Relaxed surfaces of CuBBe2S4 (I-42m)

Miller indices refer to the conventional cell with roughly a = 4.9 Å, c = 9.3 Å. A slab's termination, or an adsorbate's site, needn't be the most stable one. Unless it was free, the lattice is the bulk crystal's, which may come from another functional.

A (110) slab (3 B, 6 Be, 3 Cu and 12 S atoms), relaxed in r2SCAN+rVV10 with the first 8 atoms held:
24
Lattice="5.8239 0 0 -1.6652 5.5808 0 0 0 23.0281" pbc="T T F"
B 0 0 10.55
S -0.003 1.937 10.55
Cu 2.079 2.79 10.55
S 2.302 5.029 10.55
S -0.735 4.888 12.102
Be 2.912 0 12.29
Be -0.833 2.79 12.29
S 3.009 2.097 12.478
S 0.182 2.307 6.998
S 2 4.747 6.998
Cu 5.567 0.192 7.407
B 1.785 3.01 7.511
S 3.003 2.102 8.565
Be -0.83 2.794 8.775
Be 1.244 5.577 8.775
S -0.718 4.875 9.025
S 0.217 2.189 14.012
B 2.059 2.806 14.049
S 2.123 4.747 14.012
Cu -1.521 5.474 14.211
Be 2.562 0.101 15.376
Be 4.795 3.097 15.376
S 2.924 2.161 15.642
S -0.671 4.84 16.231

A (102) slab (7 B, 14 Be, 7 Cu and 28 S atoms), relaxed in r2SCAN+rVV10:
56
Lattice="4.9214 0 0 0 13.5688 0 0 0 24.4971" pbc="T T F"
S 3.52 1.866 6.926
S 3.944 5.215 6.883
S 3.769 8.28 7.199
S 3.54 11.681 7.202
Cu 4.652 0.044 7.449
Be 4.614 3.383 7.552
B 4.636 6.702 7.631
Be 4.644 10.086 7.702
Be 2.599 1.587 8.73
Cu 2.608 4.988 8.756
S 1.132 6.728 8.823
S 1.412 10.155 8.783
B 2.514 11.795 8.794
Be 2.448 8.373 8.864
S 1.42 13.382 8.861
S 1.183 3.218 8.97
S 3.591 11.802 10.438
S 3.885 1.625 10.463
Cu 0.002 9.987 10.514
Be 0.07 13.405 10.499
B 0.083 3.201 10.578
S 3.875 4.793 10.643
Be 0.038 6.575 10.641
S 3.584 8.181 10.651
Cu 2.536 1.429 12.249
S 1.155 3.209 12.186
S 1.403 6.61 12.211
B 2.484 8.214 12.249
Be 2.515 11.634 12.227
Be 2.515 4.794 12.27
S 1.403 9.818 12.286
S 1.155 13.219 12.311
S 3.584 8.246 13.846
Be 0.038 9.853 13.857
S 3.875 11.634 13.854
B 0.083 13.226 13.919
S 3.885 1.234 14.034
Be 0.07 3.022 13.998
Cu 0.002 6.44 13.983
S 3.591 4.626 14.059
S 1.183 13.21 15.527
S 1.42 3.045 15.636
Be 2.448 8.055 15.633
B 2.514 4.632 15.703
S 1.412 6.272 15.715
S 1.132 9.7 15.674
Cu 2.608 11.44 15.741
Be 2.599 1.272 15.767
Be 4.644 6.341 16.795
B 4.636 9.726 16.866
Be 4.614 13.044 16.945
Cu 4.652 2.815 17.048
S 3.54 4.746 17.295
S 3.769 8.148 17.298
S 3.52 0.992 17.571
S 3.944 11.213 17.614
